Relaxed point defects in CaSiO3 (Pm-3m)

Each is one defect in a periodic cell, named by the atoms that it adds and removes. Nearby atoms may have rearranged, and its site needn't be the most stable one. Unless it was free, the lattice is the bulk crystal's, which may come from another functional.

One O vacancy (Ca16O47Si16), relaxed in r2SCAN:
79
Lattice="-7.1417 -7.1417 0 0 7.1417 7.1417 -7.1417 0 -7.1417" pbc="T T T"
O -8.929 -1.788 -7.141
Si -12.532 -5.356 -5.356
O -10.746 -5.356 -5.356
O -8.946 -3.579 -5.356
Si -8.923 -1.8 -5.356
O -8.886 -0.011 -5.356
O -5.398 -0.011 -5.356
O -8.946 -5.356 -3.579
Ca -10.723 -3.569 -3.569
Ca -7.142 -3.571 -3.571
O -8.929 -1.788 -3.571
Ca -10.702 -0.002 -3.569
Ca -7.142 0.011 -3.581
Ca -3.581 -0.002 -3.569
O -8.886 1.785 -3.56
O -5.398 1.785 -3.56
O -8.929 -7.141 -1.788
Si -8.923 -5.356 -1.8
O -8.929 -3.571 -1.788
Si -12.5 -1.785 -1.785
O -10.713 -1.785 -1.785
Si -8.925 -1.785 -1.785
O -7.142 -1.785 -1.785
Si -5.359 -1.785 -1.785
O -3.571 -1.785 -1.785
O -8.929 0 -1.783
O -5.355 0 -1.783
Si -8.923 1.785 -1.771
Si -5.361 1.785 -1.771
O -3.571 1.785 -1.785
O -8.929 3.571 -1.783
O -5.355 3.571 -1.783
O -7.142 1.785 -1.743
O -8.886 -5.356 -0.011
O -5.398 -5.356 -0.011
Ca -10.702 -3.569 -0.002
Ca -7.142 -3.581 0.011
Ca -3.581 -3.569 -0.002
O -8.929 -1.783 0
O -5.355 -1.783 0
Ca -10.723 -0.002 -0.002
Ca -7.142 0 0
Ca -3.56 -0.002 -0.002
Ca 0 0.011 0.011
O -8.946 1.785 0.008
O -5.338 1.785 0.008
Ca -7.142 3.571 0
O -5.355 5.353 0
O -8.886 -3.56 1.785
O -5.398 -3.56 1.785
Si -8.923 -1.771 1.785
Si -5.361 -1.771 1.785
O -3.571 -1.785 1.785
O -7.142 -1.743 1.785
O -8.946 0.008 1.785
O -5.338 0.008 1.785
Si -8.938 1.785 1.785
O -7.142 1.785 1.785
Si -5.345 1.785 1.785
O -3.537 1.785 1.785
Si -1.751 1.785 1.785
O -5.338 3.563 1.785
O -7.142 5.314 1.785
Si -5.361 5.342 1.785
O -3.571 5.356 1.785
O -8.929 -1.783 3.571
O -5.355 -1.783 3.571
Ca -7.142 0 3.571
O -5.338 1.785 3.563
Ca -3.56 3.573 3.573
Ca 0 3.56 3.56
O -5.355 5.353 3.571
O -7.142 1.785 5.314
Si -5.361 1.785 5.342
O -5.355 0 5.353
O -3.571 1.785 5.356
O -5.355 3.571 5.353
Si -1.783 5.356 5.356
O 0 5.356 5.356
